Relaxed structures from a DFT study of the aqueous equilibrium [Ga(H2O)6]³⁺ + H2P2O7²⁻ ⇌ [Ga(H2P2O7)(H2O)4]⁺ + 2 H2O; ligand, in any protonation state: pyrophosphate

They can include metastable forms and fragments. Learned potentials proposed many of the starting structures.

A dissolved species (1 Ga, 12 H, 12 O and 2 P atoms, charge +1, singlet), relaxed in B3LYP-D4 in a continuum of water:
27
pbc="F F F"
Ga 0.599 -0.578 0.808
O -1.19 3.372 0.438
P -0.365 2.228 -0.276
O -0.549 0.918 0.483
O 1.046 2.662 -0.428
O -1.139 2.061 -1.667
P -1.399 0.766 -2.637
O -2.235 1.254 -3.756
O -0.082 0.102 -2.894
O -2.211 -0.257 -1.687
O 1.367 -0.783 -1.016
O -0.996 -1.713 0.351
O 1.739 -2.151 1.377
O 0.004 -0.516 2.752
O 2.086 0.71 1.266
H -2.143 3.202 0.547
H -3.129 0.005 -1.499
H 1.66 -1.673 -1.273
H 0.78 -0.438 -1.787
H -0.808 -2.629 0.082
H -1.495 -1.287 -0.393
H 1.485 -2.592 2.207
H 1.919 -2.859 0.733
H -0.61 -1.217 3.033
H 0.708 -0.478 3.423
H 2.985 0.374 1.107
H 1.975 1.519 0.703

A dissolved species (1 Ga, 10 H, 11 O and 2 P atoms, charge +1, singlet), relaxed in B3LYP-D4 in a continuum of water:
24
pbc="F F F"
Ga 0.116 -0.443 -0.738
O 1.365 -0.098 0.692
P 1.279 0.034 2.209
O 1.641 -1.121 3.047
O 2.148 1.287 2.643
O -0.248 0.486 2.537
P -1.386 0.932 1.494
O -1.42 -0.15 0.412
O -1.15 2.305 0.973
O -2.643 0.78 2.431
O -1.168 -0.889 -2.236
O 0.18 1.519 -1.274
O 0.134 -2.42 -0.324
O 1.644 -0.753 -2.02
H 0.916 -2.737 0.161
H -0.256 1.724 -2.119
H 1.849 -0.038 -2.649
H -2.044 -0.468 -2.17
H 2.012 2.094 2.114
H 1.615 -1.579 -2.534
H -3.442 1.252 2.137
H -0.289 2.05 -0.575
H -0.85 -0.731 -3.143
H -0.004 -3.034 -1.067

A dissolved species (1 Ga, 12 H, 12 O and 2 P atoms, charge +1, singlet), relaxed in B3LYP-D4 in a continuum of water:
27
pbc="F F F"
Ga 0.565 -0.584 0.8
O -1.427 3.285 0.365
P -0.465 2.203 -0.279
O -0.617 0.887 0.479
O 0.947 2.656 -0.408
O -1.221 2.037 -1.671
P -1.415 0.746 -2.665
O -2.253 1.219 -3.788
O -0.066 0.146 -2.908
O -2.199 -0.322 -1.741
O 1.334 -0.814 -1.026
O -1.009 -1.75 0.338
O 1.726 -2.127 1.404
O -0.018 -0.528 2.747
O 2.031 0.731 1.228
H -1.077 3.714 1.166
H -3.133 -0.106 -1.576
H 1.52 -1.732 -1.285
H 0.771 -0.422 -1.792
H -0.799 -2.664 0.081
H -1.496 -1.34 -0.421
H 1.347 -2.719 2.078
H 2.168 -2.695 0.748
H -0.72 -1.154 2.999
H 0.684 -0.618 3.415
H 2.934 0.416 1.048
H 1.887 1.538 0.664

A dissolved species (1 Ga, 12 H, 12 O and 2 P atoms, charge +1, singlet), relaxed in B3LYP-D4 in a continuum of water:
27
pbc="F F F"
Ga -0.965 0.089 -0.453
O 1.359 0.823 3.099
P 1.116 -0.202 1.918
O 0.473 0.53 0.736
O 0.386 -1.43 2.344
O 2.629 -0.478 1.523
P 3.271 -0.733 0.025
O 4.709 -1.015 0.224
O 2.389 -1.735 -0.664
O 3.126 0.705 -0.665
O -1.636 -1.427 0.681
O -2.142 1.406 0.556
O -2.552 -0.274 -1.668
O -0.389 1.58 -1.693
O 0.098 -1.13 -1.569
H 0.572 1.006 3.642
H 2.2 0.983 -0.797
H -2.488 -1.259 1.121
H -0.96 -1.591 1.409
H -1.662 2.095 1.049
H -2.844 1.855 0.054
H -3.362 -0.62 -1.252
H -2.829 0.457 -2.248
H -0.221 1.322 -2.616
H -0.945 2.378 -1.718
H -0.357 -1.945 -1.836
H 1.025 -1.391 -1.203

A dissolved species with 12 outer waters (1 Ga, 34 H, 23 O and 2 P atoms, charge +1, singlet), relaxed in B3LYP-D4 in a continuum of water:
60
pbc="F F F"
Ga -0.606 0.221 0.415
O 0.992 0.452 1.574
P 1.288 0.611 3.066
O 1.728 -0.609 3.79
O 2.299 1.778 3.282
O -0.088 1.149 3.75
P -1.421 1.67 3.024
O -1.766 0.637 1.962
O -1.258 3.064 2.517
O -2.426 1.547 4.235
O -2.285 -0.006 -0.628
O -0.491 2.207 -0.017
O -0.689 -1.729 0.791
O 0.578 -0.012 -1.158
H 0.017 -2.11 1.388
H -0.857 2.527 -0.888
H 0.208 0.234 -2.049
H -2.855 0.805 -0.775
H 1.968 2.71 2.952
H 1.092 -0.862 -1.276
H -3.197 2.139 4.19
H -0.843 2.771 0.706
H -2.267 -0.527 -1.476
H -0.718 -2.317 -0.021
O -0.537 0.577 -3.518
H -1.157 -0.193 -3.499
H -0.01 0.492 -4.326
O 1.934 -2.248 -1.585
H 2.504 -2.514 -0.811
H 2.517 -2.212 -2.358
O 2.346 4.074 -0.064
H 1.637 4.185 -0.716
H 2.613 3.123 -0.138
O -2.115 -1.502 -2.846
H -1.602 -2.244 -2.427
H -2.916 -1.891 -3.229
O -3.712 2.181 -1.05
H -4.505 2.033 -1.587
H -3.055 2.593 -1.656
O 3.316 -2.882 0.616
H 3.725 -3.76 0.612
H 2.593 -2.933 1.289
O 1.199 -2.783 2.343
H 0.924 -3.541 2.88
H 1.408 -2.046 2.979
O -1.448 2.894 -2.408
H -1.145 3.699 -2.852
H -1.133 2.131 -2.952
O 3.06 1.422 -0.084
H 2.851 1.05 -0.954
H 2.363 1.047 0.497
O 1.384 4.006 2.484
H 1.668 4.091 1.537
H 0.424 3.798 2.46
O -1.087 -5.884 -1.179
H -0.871 -6.398 -1.973
H -0.571 -6.302 -0.472
O -0.613 -3.199 -1.42
H 0.342 -3.037 -1.603
H -0.739 -4.176 -1.346

A dissolved species with 12 outer waters (1 Ga, 36 H, 24 O and 2 P atoms, charge +1, singlet), relaxed in B3LYP-D4 in a continuum of water:
63
pbc="F F F"
Ga -0.829 -0.579 0.347
O 2.344 -0.007 3.328
P 1.78 -0.806 2.107
O 0.706 0.038 1.409
O 1.328 -2.161 2.534
O 3.015 -0.953 1.099
P 3.547 -0.247 -0.273
O 4.948 -0.725 -0.441
O 2.551 -0.54 -1.361
O 3.568 1.302 0.067
O -1.136 -2.192 1.542
O -2.064 0.513 1.507
O -2.438 -1.104 -0.749
O -0.527 0.982 -0.894
O 0.358 -1.746 -0.684
H 2.883 0.838 3.12
H 2.751 1.852 -0.197
H -1.817 -2.036 2.261
H -0.265 -2.37 2
H -1.609 1.275 1.964
H -2.866 0.85 1.023
H -3.154 -0.426 -0.685
H -2.212 -1.177 -1.722
H -0.188 0.73 -1.802
H -1.265 1.647 -1.022
H 0.029 -2.468 -1.306
H 1.213 -1.341 -1.015
O -0.68 4.267 0.631
H -0.662 3.67 1.412
H 0.161 4.048 0.183
O -0.603 -3.638 -2.214
H -1.21 -3.991 -1.519
H -1.145 -3.032 -2.761
O 1.54 2.776 -0.542
H 0.804 2.124 -0.619
H 1.674 3.108 -1.444
O -1.685 -1.311 -3.299
H -0.868 -0.771 -3.39
H -2.278 -1.034 -4.013
O -2.299 2.951 -1.094
H -2.318 3.419 -1.943
H -1.79 3.532 -0.463
O 3.77 2.049 2.733
H 3.818 1.907 1.762
H 3.297 2.889 2.846
O 0.638 0.253 -3.156
H 1.469 0.027 -2.675
H 0.865 0.96 -3.779
O -0.442 2.303 2.589
H 0.256 1.668 2.325
H -0.381 2.389 3.552
O -2.006 -4.425 0.015
H -2.973 -4.373 -0.035
H -1.741 -3.661 0.572
O 5.49 -2.885 -2.047
H 5.546 -2.534 -2.948
H 5.282 -2.099 -1.487
O -2.918 -1.482 3.363
H -2.913 -0.607 2.93
H -3.814 -1.829 3.227
O -4.003 1.062 -0.212
H -3.593 1.868 -0.61
H -4.938 1.257 -0.049
